Relaxed structures from a DFT study of interstitial O in amorphous In-Zn oxide (In:Zn = 1:2)

They can include metastable forms and reference structures, such as a clean host or a free molecule. Learned potentials proposed many of the starting structures, and made any amorphous part.

A periodic cell (In24O85Zn48), relaxed in r2SCAN:
157
Lattice="12.4829 0 0 0 12.4829 0 0 0 12.4829" pbc="T T T"
O 12.193 11.92 0.092
Zn 2.648 0.134 0.153
In 4.845 7.968 0.313
O 11.685 2.976 0.617
O 8.211 3.824 0.611
O 2.352 4.572 0.585
O 9.336 0.849 0.697
In 8.363 8.997 0.657
Zn 11.277 1.056 0.844
O 8.984 6.88 0.775
O 7.45 11.043 0.836
Zn 5.563 11.44 0.822
O 11.431 8.477 0.852
O 2.78 7.831 0.97
O 2.263 10.866 1.035
O 2.22 1.689 1.183
O 5.104 2.812 1.157
Zn 10.036 3.823 1.202
O 5.661 6.123 1.164
Zn 4.257 4.61 1.36
O 11.218 5.561 1.357
In 0.52 4.518 1.595
O 5.094 9.661 1.719
Zn 6.868 3.205 1.962
In 0.517 11.433 2.129
Zn 3.882 1.723 2.236
In 8.298 12.29 2.301
Zn 12.339 7.921 2.395
O 4.747 12.427 2.468
O 12.178 0.797 2.632
O 8.425 8.868 2.74
In 9.522 6.281 2.774
In 3.507 10.686 2.806
O 0.976 6.434 2.859
Zn 2.76 7.295 2.851
O 7.45 1.569 3.058
O 9.695 4.114 3.102
O 3.687 5.577 3.098
Zn 6.549 9.427 3.099
O 9.963 11.447 3.121
Zn 5.675 6.096 3.175
Zn 1.266 1.735 3.337
O 12.369 9.758 3.262
O 0.642 3.708 3.482
O 6.268 4.292 3.478
O 1.975 11.874 3.625
O 10.905 7.486 3.799
In 10.184 9.52 3.78
O 3.073 2.419 3.873
O 2.907 8.951 3.931
O 6.927 11.269 3.864
Zn 5.901 0.553 3.952
Zn 8.728 2.673 4.044
O 5.681 7.87 3.997
Zn 10.968 0.259 4.076
Zn 11.312 3.646 4.164
In 2.615 4.418 4.435
O 8.413 6.315 4.489
Zn 0.116 6.079 4.563
O 10.475 2.009 4.77
Zn 1.125 9.287 4.751
Zn 7.012 7.292 5.3
Zn 4.299 8.482 5.328
In 5.962 3.69 5.429
Zn 1.293 12.105 5.438
O 5.385 1.565 5.508
O 11.03 5.062 5.544
O 1.051 1.606 5.565
O 0.443 7.711 5.717
Zn 7.183 10.792 5.671
O 11.695 12.08 5.749
O 7.983 3.122 5.786
O 1.331 5.126 5.932
Zn 10.999 7.55 5.924
O 10.258 9.458 5.905
In 3.135 1.849 6.008
O 3.937 3.89 6.09
In 8.885 5.125 6.144
O 3.746 6.937 6.35
O 7.147 8.987 6.258
O 6.656 5.59 6.393
O 1.153 10.363 6.373
O 3.291 12.32 6.489
In 11.611 1.546 6.556
O 4.571 9.853 6.693
Zn 8.058 1.408 6.797
Zn 5.181 0.077 6.923
Zn 11.668 10.535 6.888
O 7.111 12.152 6.983
Zn 12.203 4.774 7.083
In 1.811 6.88 7.108
Zn 8.856 8.731 7.102
O 9.665 6.957 7.185
Zn 5.194 6.272 7.429
O 9.851 1.262 7.609
In 2.824 10.498 7.579
O 11.956 3.124 7.935
Zn 3.345 4.2 7.953
Zn 6.03 9.456 7.958
O 2.658 2.379 8.148
O 8.958 4.588 8.207
O 12.328 6.349 8.383
O 7.517 1.97 8.613
O 2.054 8.529 8.554
O 5.242 4.552 8.711
O 5.078 0.886 8.758
Zn 9.323 2.827 8.78
O 2.571 5.732 8.842
O 5.475 7.671 8.816
O 11.56 10.042 8.751
O 8.152 9.039 8.86
O 12.262 0.408 9.043
Zn 5.762 2.662 9.058
Zn 7.199 4.928 9.078
In 0.859 2.206 9.186
In 9.97 6.233 9.177
In 7.004 12.474 9.349
Zn 10.376 0.565 9.39
O 2.726 11.42 9.436
O 5.939 10.681 9.468
Zn 3.396 1.017 9.622
In 0.152 8.347 9.581
In 3.582 7.604 9.698
In 9.743 9.857 9.833
Zn 0.798 5.391 9.868
O 8.995 11.847 9.924
Zn 7.026 7.974 10.036
O 8 6.273 10.226
O 10.639 7.938 10.306
In 0.79 11.682 10.393
O 9.987 2.228 10.532
Zn 4.366 10.883 10.514
O 6.949 3.535 10.58
Zn 4.387 4.609 10.625
O 0.819 3.64 10.684
O 10.778 5.211 10.812
O 1.833 0.988 10.897
O 3.965 2.724 10.865
O 0.631 9.754 11.145
Zn 11.357 3.432 11.2
O 0.725 6.872 11.184
O 3.812 9.122 11.214
O 3.966 6.343 11.313
O 7.027 0.865 11.4
O 6.155 4.408 11.473
Zn 8.352 2.316 11.724
Zn 5.327 1.721 11.936
O 9.608 10.148 11.925
Zn 8.589 12.001 11.9
Zn 2.235 2.811 11.986
O 6.801 8.134 11.979
O 4.45 12.27 11.958
In 11.076 6.809 12.13
In 7.439 5.823 12.317
Zn 2.228 6.354 12.277
Zn 2.151 9.329 12.308
Zn 11.511 10.117 12.415

A periodic cell (In24O85Zn48), relaxed in HSE06:
157
Lattice="12.4829 0 0 0 12.4829 0 0 0 12.4829" pbc="T T T"
Zn 2.536 0.076 0.035
In 4.844 7.974 0.298
O 12.129 11.897 0.31
O 11.662 2.98 0.639
O 8.186 3.826 0.62
O 2.315 4.584 0.601
O 9.309 0.843 0.738
In 8.359 8.998 0.662
O 8.962 6.879 0.803
O 11.484 8.459 0.794
O 7.435 11.049 0.848
Zn 5.533 11.443 0.813
Zn 11.26 1.06 0.93
O 2.796 7.846 0.944
O 2.2 1.657 1.059
O 5.642 6.128 1.148
O 2.252 10.867 1.055
O 5.067 2.798 1.159
Zn 10.01 3.827 1.219
O 11.201 5.559 1.349
Zn 4.238 4.601 1.361
In 0.492 4.521 1.606
O 5.082 9.657 1.706
Zn 6.832 3.183 1.967
Zn 3.78 1.687 2.185
In 0.528 11.473 2.188
In 8.27 12.279 2.322
Zn 12.303 7.949 2.396
O 4.711 12.43 2.452
O 12.172 0.83 2.737
O 8.433 8.92 2.732
In 9.528 6.274 2.782
O 0.957 6.459 2.824
Zn 2.74 7.296 2.812
In 3.499 10.678 2.787
O 7.448 1.568 3.073
O 9.684 4.117 3.116
O 3.674 5.581 3.097
Zn 6.542 9.441 3.079
Zn 5.665 6.098 3.152
O 12.329 9.784 3.276
O 9.852 11.483 3.301
Zn 1.168 1.8 3.506
O 0.609 3.781 3.514
O 6.261 4.3 3.475
O 1.985 11.817 3.666
O 10.88 7.511 3.778
In 10.174 9.537 3.813
Zn 5.867 0.562 3.928
O 3.023 2.426 3.853
O 2.906 8.94 3.908
O 6.859 11.271 3.866
O 5.712 7.861 3.985
Zn 8.727 2.668 4.065
Zn 10.948 0.274 4.153
Zn 11.275 3.674 4.211
In 2.639 4.423 4.438
Zn 0.18 6.071 4.549
O 8.447 6.319 4.506
Zn 1.119 9.277 4.731
O 10.476 2.037 4.845
Zn 7.043 7.312 5.29
Zn 4.297 8.431 5.278
In 5.971 3.707 5.417
O 5.376 1.592 5.49
Zn 1.301 12.102 5.463
O 1.065 1.609 5.604
O 11.032 5.122 5.557
O 0.454 7.693 5.707
Zn 7.153 10.799 5.665
O 7.975 3.146 5.798
O 11.723 12.09 5.805
O 1.364 5.124 5.931
Zn 10.993 7.491 5.888
O 10.31 9.429 5.934
In 3.153 1.845 5.988
O 3.95 3.884 6.067
In 8.871 5.139 6.169
O 7.208 8.996 6.266
O 6.652 5.605 6.374
O 3.739 6.946 6.374
O 1.181 10.339 6.371
O 3.33 12.322 6.456
In 11.621 1.534 6.621
O 4.641 9.826 6.611
Zn 8.066 1.424 6.811
Zn 5.209 0.137 6.932
Zn 11.701 10.505 6.892
O 7.123 12.167 6.974
Zn 12.215 4.79 7.075
In 1.807 6.875 7.118
Zn 8.896 8.728 7.127
O 9.675 6.944 7.21
Zn 5.201 6.274 7.428
In 2.911 10.453 7.463
O 9.842 1.305 7.633
O 12.004 3.141 7.932
Zn 3.351 4.187 7.93
Zn 6.056 9.44 7.934
O 2.673 2.364 8.127
O 8.942 4.605 8.226
O 12.37 6.358 8.38
O 7.51 1.961 8.629
O 2.068 8.504 8.558
O 5.251 4.542 8.702
O 5.096 0.874 8.78
Zn 9.291 2.844 8.808
O 2.591 5.711 8.841
O 5.491 7.675 8.821
O 11.665 10.115 8.82
O 12.246 0.445 8.894
O 8.227 9.032 8.896
Zn 5.766 2.653 9.092
Zn 7.193 4.937 9.113
In 0.884 2.198 9.175
In 9.952 6.244 9.194
O 2.793 11.339 9.305
Zn 10.374 0.6 9.4
O 5.98 10.674 9.436
In 7.027 12.468 9.355
Zn 3.399 0.999 9.597
In 0.19 8.314 9.613
In 3.598 7.598 9.69
Zn 0.815 5.374 9.864
In 9.794 9.872 9.861
O 9.024 11.847 9.944
Zn 7.048 7.993 10.047
In 0.816 11.543 10.009
O 8.006 6.279 10.259
O 10.675 7.945 10.284
O 9.98 2.24 10.549
Zn 4.398 10.864 10.476
O 6.928 3.547 10.607
Zn 4.384 4.609 10.602
O 0.82 3.607 10.68
O 1.774 0.842 10.756
O 3.937 2.716 10.849
O 10.8 5.225 10.801
O 0.656 9.808 11.119
Zn 11.359 3.436 11.219
O 0.735 6.857 11.178
O 3.825 9.117 11.194
O 3.961 6.343 11.298
O 7.014 0.858 11.396
O 6.154 4.422 11.457
Zn 8.334 2.306 11.745
Zn 5.279 1.685 11.942
O 9.609 10.132 11.937
Zn 8.59 11.998 11.924
O 4.415 12.247 11.923
Zn 2.231 2.826 11.972
O 6.801 8.143 11.993
In 11.086 6.803 12.125
In 7.426 5.824 12.34
Zn 2.238 6.362 12.28
Zn 2.169 9.369 12.299
Zn 11.535 10.139 12.42

A periodic cell (In24O84Zn48), relaxed in r2SCAN:
156
Lattice="12.4829 0 0 0 12.4829 0 0 0 12.4829" pbc="T T T"
Zn 2.636 0.079 0.127
O 12.231 11.892 0.116
In 4.875 7.914 0.289
O 11.682 2.925 0.618
O 8.187 3.785 0.635
O 2.348 4.528 0.592
In 8.362 8.975 0.617
O 8.949 6.831 0.722
O 9.392 0.757 0.824
O 11.414 8.441 0.84
O 7.45 11.05 0.811
Zn 5.564 11.399 0.812
Zn 11.302 1.006 0.884
O 2.823 7.748 0.928
O 2.289 10.81 1.035
O 2.225 1.644 1.141
O 5.105 2.797 1.132
O 5.703 6.027 1.103
Zn 10.01 3.692 1.219
O 11.188 5.506 1.323
Zn 4.236 4.57 1.386
In 0.503 4.492 1.578
O 5.1 9.622 1.7
Zn 6.864 3.132 1.981
In 0.559 11.407 2.138
Zn 3.854 1.699 2.214
In 8.291 12.23 2.343
Zn 12.331 7.891 2.378
O 4.738 12.412 2.445
O 12.197 0.751 2.68
In 9.517 6.226 2.717
O 8.426 8.865 2.701
O 0.972 6.405 2.827
Zn 2.759 7.263 2.818
In 3.531 10.649 2.804
O 7.437 1.527 3.092
O 9.684 4.056 3.103
O 3.701 5.556 3.093
Zn 5.71 6.061 3.143
Zn 6.553 9.399 3.079
O 12.36 9.73 3.242
O 9.886 11.421 3.31
Zn 1.236 1.729 3.406
O 0.625 3.701 3.479
O 6.24 4.246 3.46
O 1.996 11.807 3.655
O 10.894 7.436 3.771
In 10.183 9.465 3.78
Zn 5.868 0.535 3.946
O 3.062 2.401 3.864
O 2.91 8.907 3.909
O 6.87 11.235 3.869
O 5.683 7.837 3.961
Zn 10.987 0.225 4.127
Zn 8.73 2.616 4.074
Zn 11.298 3.628 4.178
In 2.615 4.403 4.431
O 8.398 6.282 4.428
Zn 0.113 6.05 4.534
Zn 1.129 9.266 4.725
O 10.483 1.987 4.805
Zn 7.037 7.304 5.259
Zn 4.306 8.456 5.304
In 5.94 3.675 5.413
O 5.357 1.537 5.518
O 11.008 5.05 5.548
Zn 1.313 12.082 5.467
O 1.049 1.601 5.577
O 0.443 7.682 5.682
Zn 7.194 10.805 5.675
O 7.959 3.108 5.8
O 11.724 12.073 5.814
O 1.321 5.109 5.917
Zn 11.004 7.505 5.911
O 10.299 9.424 5.914
In 3.132 1.839 6.022
O 3.923 3.878 6.1
In 8.847 5.128 6.126
O 7.165 8.986 6.239
O 6.638 5.592 6.314
O 3.749 6.941 6.361
O 1.159 10.309 6.366
O 3.246 12.302 6.511
In 11.6 1.528 6.597
O 4.591 9.87 6.648
Zn 8.013 1.431 6.85
Zn 11.69 10.495 6.905
Zn 5.152 12.476 6.894
O 7.106 12.162 7.003
Zn 12.198 4.76 7.071
In 1.799 6.871 7.092
O 9.634 6.953 7.149
Zn 8.873 8.751 7.1
Zn 5.224 6.259 7.401
O 9.811 1.278 7.64
In 2.828 10.434 7.574
Zn 6.029 9.441 7.934
O 11.939 3.122 7.954
Zn 3.328 4.204 7.986
O 2.66 2.37 8.16
O 8.912 4.621 8.209
O 12.297 6.351 8.358
O 2.076 8.498 8.553
O 5.063 0.862 8.713
O 7.474 2.053 8.7
Zn 9.358 2.877 8.732
O 5.252 4.532 8.674
O 2.517 5.725 8.824
O 5.496 7.655 8.793
O 8.179 9.091 8.849
O 11.614 10.088 8.801
Zn 5.669 2.661 8.876
O 12.202 0.448 9.1
In 9.987 6.262 9.138
In 0.863 2.205 9.202
Zn 7.215 4.895 9.201
O 5.916 10.678 9.439
O 2.713 11.375 9.421
In 6.977 12.48 9.364
Zn 10.32 0.624 9.454
Zn 3.391 0.952 9.599
In 0.186 8.34 9.602
In 3.601 7.489 9.68
Zn 0.718 5.371 9.872
In 9.766 9.888 9.851
Zn 7.048 8.009 10.018
O 8.963 11.874 9.964
O 8.064 6.347 10.216
O 10.666 7.95 10.293
In 0.766 11.649 10.358
O 9.868 2.315 10.547
Zn 4.344 10.799 10.502
O 0.8 3.619 10.706
O 10.856 5.215 10.743
Zn 4.736 4.494 10.754
O 1.85 0.953 10.866
O 4.001 2.707 10.874
O 6.688 4.097 10.959
Zn 11.324 3.417 11.221
O 0.773 6.859 11.178
O 3.807 9.03 11.178
O 0.651 9.739 11.165
O 4.09 6.221 11.29
O 7.015 0.955 11.373
Zn 8.085 2.589 11.488
Zn 5.279 1.65 11.946
O 6.79 8.153 11.948
O 9.628 10.156 11.932
Zn 8.605 12.101 11.937
O 4.45 12.207 11.932
Zn 2.255 2.79 11.965
In 11.043 6.786 12.116
In 7.427 5.694 12.237
Zn 2.298 6.267 12.208
Zn 2.168 9.267 12.306
Zn 11.524 10.098 12.427

A periodic cell (In24O85Zn48, charge -1, net moment 1 μB), relaxed in r2SCAN:
157
Lattice="12.4829 0 0 0 12.4829 0 0 0 12.4829" pbc="T T T"
Zn 2.504 0.04 0.054
In 4.905 7.964 0.316
O 12.318 11.86 0.363
O 2.34 4.565 0.609
In 8.435 9.019 0.641
O 11.605 2.951 0.666
O 8.084 3.791 0.653
O 9.018 6.85 0.738
O 11.463 8.508 0.85
O 7.485 11.151 0.848
Zn 5.578 11.462 0.836
O 9.473 0.931 0.946
Zn 11.503 1.006 0.882
O 2.225 1.677 1.031
O 2.846 7.811 0.966
O 5.725 6.074 1.124
O 2.32 10.83 1.102
O 5.038 2.827 1.159
Zn 9.701 2.963 1.287
Zn 4.224 4.617 1.409
O 11.404 5.731 1.395
In 0.477 4.412 1.574
O 5.154 9.674 1.72
Zn 6.789 3.154 2
Zn 3.768 1.696 2.203
In 0.579 11.394 2.283
Zn 12.329 7.77 2.355
In 8.314 12.247 2.429
O 4.751 12.464 2.473
In 9.638 6.046 2.667
O 8.444 8.975 2.712
O 12.249 0.817 2.76
In 3.571 10.685 2.83
Zn 2.81 7.311 2.852
O 9.754 3.897 3.027
O 1.079 6.423 2.953
O 7.455 1.561 3.116
O 3.764 5.599 3.119
Zn 6.583 9.458 3.109
Zn 5.778 6.08 3.155
O 9.975 11.421 3.242
O 12.402 9.666 3.288
O 0.622 3.746 3.521
O 6.251 4.254 3.502
Zn 1.224 1.77 3.552
O 2.05 11.829 3.725
O 10.885 7.402 3.785
In 10.245 9.457 3.761
O 3.055 2.446 3.876
O 2.983 8.946 3.948
O 6.893 11.296 3.926
Zn 5.865 0.601 3.964
O 5.753 7.864 3.971
Zn 10.97 0.27 4.126
Zn 8.72 2.62 4.169
Zn 11.309 3.549 4.225
O 8.409 6.198 4.328
In 2.626 4.464 4.427
Zn 0.121 6.025 4.573
Zn 1.175 9.228 4.74
O 10.46 1.966 4.935
Zn 7.163 7.351 5.216
Zn 4.385 8.459 5.311
O 5.351 1.605 5.526
In 5.947 3.736 5.464
Zn 1.352 12.103 5.531
O 1.056 1.641 5.605
O 11.022 5.02 5.551
O 0.467 7.672 5.716
Zn 7.208 10.87 5.743
O 11.757 12.027 5.725
O 7.96 3.158 5.869
Zn 11.031 7.535 5.893
O 10.351 9.452 5.914
O 1.348 5.096 5.981
In 3.13 1.904 6.068
O 3.932 3.947 6.104
In 8.869 5.172 6.12
O 7.241 9.023 6.232
O 6.683 5.677 6.313
O 3.777 7.005 6.42
O 1.212 10.292 6.369
O 3.283 12.347 6.513
O 4.703 9.919 6.61
In 11.656 1.406 6.699
Zn 5.198 0.064 6.863
Zn 11.75 10.511 6.895
Zn 8.032 1.578 7.059
Zn 12.217 4.758 7.092
In 1.816 6.88 7.129
O 9.652 6.998 7.121
Zn 8.935 8.819 7.119
O 7.145 12.251 7.051
Zn 5.273 6.31 7.435
In 2.918 10.427 7.509
O 9.843 1.294 7.775
O 11.845 3.158 8.043
Zn 3.344 4.261 8.009
Zn 6.087 9.477 7.957
O 0.454 0.371 8.204
O 2.65 2.456 8.172
O 8.973 4.672 8.197
O 12.308 6.379 8.365
O 2.094 8.529 8.558
O 5.04 0.88 8.683
Zn 9.85 3.085 8.667
O 5.277 4.607 8.667
O 5.525 7.717 8.83
O 11.67 10.222 8.84
O 7.407 2.162 8.855
O 2.532 5.77 8.876
O 8.243 9.138 8.872
Zn 5.548 2.698 9.036
In 10.017 6.347 9.133
Zn 7.28 4.865 9.184
In 0.831 2.184 9.276
In 6.91 0.063 9.414
Zn 3.33 0.849 9.428
O 2.793 11.299 9.365
O 5.935 10.7 9.466
In 0.229 8.388 9.635
Zn 10.065 0.793 9.666
In 3.614 7.547 9.705
Zn 0.701 5.403 9.919
In 9.791 9.992 9.903
Zn 7.099 8.034 10.036
In 0.747 11.625 10.004
O 8.837 11.904 10.073
O 11.849 0.725 10.224
O 8.121 6.377 10.206
O 10.702 8.039 10.287
Zn 4.366 10.828 10.538
O 9.736 2.583 10.578
O 0.811 3.64 10.749
O 10.969 5.302 10.718
O 1.95 0.896 10.774
O 4.092 2.802 10.818
Zn 4.73 4.623 10.761
O 6.656 4.259 10.971
O 0.697 9.847 11.139
O 0.818 6.934 11.187
O 3.832 9.071 11.218
Zn 7.917 2.742 11.315
Zn 11.299 3.494 11.307
O 4.086 6.31 11.336
O 6.974 1.024 11.449
Zn 2.327 2.824 11.9
Zn 5.192 1.656 11.993
O 6.848 8.188 11.98
O 9.683 10.24 11.983
O 4.432 12.224 11.969
Zn 8.557 12.26 12.031
In 11.085 6.85 12.126
In 7.468 5.756 12.272
Zn 2.295 6.326 12.276
Zn 2.181 9.342 12.327
Zn 11.598 10.159 12.435

A periodic cell (In24O85Zn48, charge -1, net moment 1 μB), relaxed in HSE06:
157
Lattice="12.4829 0 0 0 12.4829 0 0 0 12.4829" pbc="T T T"
Zn 2.533 0.039 0.022
In 4.905 7.962 0.296
O 12.282 11.843 0.407
O 2.315 4.574 0.612
In 8.423 9.009 0.636
O 11.61 2.955 0.683
O 8.08 3.787 0.652
O 8.998 6.844 0.752
O 11.48 8.487 0.817
Zn 11.494 1.004 0.919
O 2.862 7.818 0.949
O 7.486 11.161 0.863
Zn 5.574 11.455 0.85
O 9.468 0.927 0.968
O 2.242 1.668 0.994
O 5.715 6.073 1.106
O 2.322 10.837 1.093
O 5.029 2.818 1.174
Zn 9.702 2.974 1.295
Zn 4.208 4.605 1.409
O 11.372 5.715 1.383
In 0.464 4.439 1.585
O 5.149 9.661 1.717
Zn 6.783 3.152 2.006
Zn 3.747 1.682 2.204
In 0.6 11.402 2.284
Zn 12.301 7.797 2.36
In 8.309 12.248 2.436
O 4.73 12.448 2.48
In 9.633 6.053 2.673
O 8.453 8.999 2.694
O 12.26 0.803 2.786
Zn 2.795 7.302 2.825
In 3.565 10.664 2.813
O 1.055 6.438 2.915
O 9.737 3.909 3.035
O 7.461 1.557 3.124
O 3.744 5.59 3.118
Zn 5.76 6.082 3.137
Zn 6.585 9.457 3.107
O 12.376 9.69 3.281
O 9.908 11.439 3.347
O 0.608 3.778 3.525
O 6.247 4.263 3.508
Zn 1.183 1.81 3.592
O 2.054 11.772 3.737
O 10.865 7.424 3.768
In 10.233 9.472 3.771
O 3.032 2.449 3.876
O 2.977 8.932 3.929
O 6.878 11.293 3.928
Zn 5.865 0.591 3.956
O 5.761 7.857 3.973
Zn 10.98 0.271 4.153
Zn 8.723 2.616 4.185
Zn 11.288 3.578 4.233
O 8.431 6.21 4.347
In 2.647 4.456 4.438
Zn 0.162 6.027 4.564
Zn 1.168 9.231 4.726
O 10.475 1.981 4.948
Zn 7.162 7.352 5.222
Zn 4.367 8.436 5.298
O 5.339 1.609 5.512
In 5.953 3.737 5.459
Zn 1.354 12.101 5.532
O 1.063 1.637 5.621
O 11.024 5.053 5.55
O 0.469 7.664 5.708
Zn 7.245 10.89 5.739
O 11.764 12.039 5.757
O 7.955 3.173 5.874
Zn 11.021 7.515 5.869
O 10.354 9.439 5.913
O 1.368 5.099 5.966
In 3.134 1.899 6.056
O 3.945 3.932 6.095
In 8.864 5.182 6.131
O 7.252 9.042 6.235
O 6.684 5.676 6.315
O 3.766 6.993 6.425
O 1.214 10.286 6.364
O 3.288 12.359 6.548
O 4.678 9.891 6.602
In 11.66 1.412 6.707
Zn 5.216 0.104 6.879
Zn 11.751 10.498 6.895
O 7.159 12.27 7.047
Zn 8.038 1.609 7.095
Zn 12.223 4.776 7.081
In 1.812 6.878 7.129
O 9.658 6.991 7.135
Zn 8.936 8.805 7.126
Zn 5.268 6.301 7.438
In 2.915 10.413 7.486
O 9.855 1.332 7.782
Zn 6.072 9.473 7.94
O 11.884 3.161 8.029
Zn 3.356 4.251 8.004
O 0.442 0.376 8.223
O 2.653 2.445 8.159
O 8.992 4.673 8.197
O 12.319 6.376 8.358
O 2.081 8.515 8.56
O 5.049 0.865 8.709
Zn 9.917 3.116 8.681
O 5.283 4.598 8.668
O 5.517 7.718 8.83
O 11.663 10.213 8.847
O 7.389 2.167 8.882
O 2.543 5.769 8.861
O 8.269 9.124 8.888
Zn 5.522 2.68 9.121
In 10.009 6.355 9.143
Zn 7.295 4.838 9.184
Zn 3.293 0.784 9.329
In 0.848 2.183 9.275
O 2.786 11.262 9.341
In 6.92 0.063 9.42
O 5.952 10.706 9.444
In 0.23 8.386 9.645
Zn 10.062 0.802 9.662
In 3.609 7.553 9.692
Zn 0.708 5.408 9.909
In 9.794 9.989 9.909
Zn 7.101 8.024 10.031
In 0.751 11.615 9.988
O 8.846 11.904 10.083
O 11.863 0.713 10.197
O 8.123 6.367 10.213
O 10.713 8.032 10.283
Zn 4.384 10.823 10.517
O 9.759 2.587 10.579
O 1.961 0.873 10.735
O 0.816 3.635 10.734
Zn 4.751 4.657 10.746
O 10.968 5.308 10.715
O 4.112 2.833 10.826
O 6.667 4.265 10.975
O 0.696 9.859 11.13
O 0.82 6.933 11.176
O 3.837 9.07 11.201
Zn 7.928 2.739 11.304
Zn 11.315 3.502 11.324
O 4.079 6.329 11.321
O 6.975 1.027 11.446
Zn 2.335 2.832 11.889
Zn 5.186 1.654 11.995
O 6.844 8.197 11.981
O 9.668 10.209 11.977
O 4.452 12.212 11.958
Zn 8.543 12.264 12.041
In 11.083 6.841 12.122
In 7.473 5.743 12.279
Zn 2.298 6.333 12.269
Zn 2.192 9.353 12.314
Zn 11.587 10.152 12.429

A periodic cell (In24O85Zn48, charge -1, net moment 1 μB), relaxed in HSE06:
157
Lattice="12.4829 0 0 0 12.4829 0 0 0 12.4829" pbc="T T T"
Zn 2.436 0.03 0.02
In 4.911 7.958 0.284
O 12.366 11.896 0.45
O 8.096 3.766 0.63
O 2.305 4.574 0.621
In 8.389 9.002 0.645
O 11.626 2.981 0.672
O 8.981 6.846 0.764
O 11.538 8.559 0.788
O 7.468 11.205 0.841
Zn 5.561 11.487 0.808
O 2.883 7.799 0.933
O 9.491 0.932 0.966
Zn 11.507 1.032 0.959
O 2.21 1.66 1
O 5.727 6.062 1.089
O 2.314 10.821 1.111
O 5.029 2.823 1.15
Zn 9.726 2.982 1.295
Zn 4.209 4.609 1.398
O 11.378 5.769 1.392
In 0.453 4.476 1.594
O 5.148 9.677 1.692
Zn 6.779 3.143 1.988
Zn 3.735 1.685 2.179
Zn 12.296 7.822 2.342
In 0.619 11.39 2.333
In 8.305 12.262 2.409
O 4.736 12.469 2.457
In 9.63 6.072 2.677
O 8.436 9.005 2.701
O 12.266 0.787 2.822
Zn 2.804 7.309 2.813
In 3.587 10.678 2.806
O 1.059 6.463 2.912
O 9.75 3.928 3.02
O 7.461 1.567 3.116
O 3.752 5.594 3.106
Zn 5.765 6.088 3.12
Zn 6.569 9.471 3.085
O 12.371 9.705 3.316
O 9.881 11.462 3.377
O 0.611 3.784 3.524
O 6.263 4.271 3.485
Zn 1.178 1.821 3.619
O 2.09 11.791 3.748
O 10.863 7.449 3.753
In 10.217 9.487 3.762
O 3.035 2.456 3.865
O 2.985 8.939 3.916
O 6.853 11.294 3.917
Zn 5.864 0.594 3.95
O 5.774 7.86 3.964
Zn 10.978 0.265 4.196
Zn 8.733 2.637 4.157
Zn 11.29 3.606 4.24
In 2.647 4.468 4.428
O 8.449 6.204 4.366
Zn 0.171 6.065 4.562
Zn 1.187 9.232 4.734
O 10.479 2 4.934
Zn 7.18 7.355 5.213
Zn 4.375 8.443 5.28
In 5.971 3.745 5.434
O 5.365 1.616 5.519
O 11.024 5.101 5.529
Zn 1.369 12.116 5.532
O 1.085 1.64 5.664
O 0.457 7.69 5.724
Zn 7.189 10.839 5.715
O 11.793 12.077 5.808
O 7.968 3.165 5.859
O 1.377 5.132 5.95
Zn 10.995 7.517 5.852
O 10.332 9.441 5.893
In 3.169 1.898 6.029
O 3.959 3.938 6.073
In 8.872 5.179 6.159
O 6.689 5.666 6.311
O 7.262 9.012 6.263
O 3.775 6.994 6.399
O 1.246 10.307 6.36
O 3.307 12.362 6.527
O 4.695 9.89 6.588
In 11.634 1.471 6.732
Zn 11.757 10.467 6.842
Zn 5.201 0.11 6.922
Zn 8.044 1.496 6.953
O 7.127 12.229 7.02
Zn 12.208 4.822 7.068
In 1.824 6.901 7.121
O 9.659 6.994 7.156
Zn 8.956 8.824 7.167
Zn 5.28 6.332 7.407
In 2.944 10.426 7.492
O 9.817 1.298 7.744
Zn 6.078 9.469 7.938
O 11.919 3.212 7.968
Zn 3.371 4.272 7.962
O 2.704 2.442 8.144
O 8.964 4.691 8.233
O 12.332 6.401 8.373
O 2.14 8.523 8.55
O 12.326 0.571 8.659
Zn 9.446 2.947 8.746
O 5.287 4.597 8.658
O 5.089 0.912 8.753
O 7.481 2.15 8.788
O 2.552 5.767 8.84
O 5.555 7.706 8.826
O 11.726 10.124 8.754
O 8.325 9.186 8.924
Zn 5.659 2.717 8.986
In 0.895 2.291 9.164
Zn 7.253 4.981 9.188
In 10.028 6.357 9.161
O 2.781 11.363 9.309
In 6.981 0.05 9.404
O 5.932 10.723 9.418
Zn 3.365 0.93 9.529
Zn 10.423 0.681 9.582
In 0.26 8.379 9.634
In 3.644 7.535 9.69
Zn 0.728 5.415 9.893
In 9.887 10.06 9.933
In 0.74 11.602 9.935
Zn 7.145 8.103 10.043
O 8.906 11.966 10.003
O 8.117 6.412 10.239
O 10.732 8.05 10.293
Zn 4.362 10.83 10.495
O 9.871 2.412 10.587
O 1.785 0.9 10.715
O 0.795 3.642 10.711
Zn 4.746 4.575 10.739
O 4.019 2.778 10.84
O 10.91 5.324 10.766
O 6.694 4.213 10.937
O 11.355 11.917 10.899
O 0.769 9.828 11.11
O 0.829 6.91 11.171
O 3.857 9.063 11.183
Zn 11.304 3.525 11.296
O 4.095 6.277 11.3
O 6.977 1.017 11.415
Zn 7.992 2.68 11.358
Zn 2.273 2.845 11.92
O 4.38 12.231 11.93
Zn 5.195 1.654 11.968
O 6.827 8.21 11.977
O 9.606 10.187 12.008
Zn 8.656 12.213 11.992
In 11.095 6.895 12.126
Zn 2.314 6.319 12.248
In 7.478 5.726 12.263
Zn 2.201 9.336 12.316
Zn 11.596 10.229 12.341
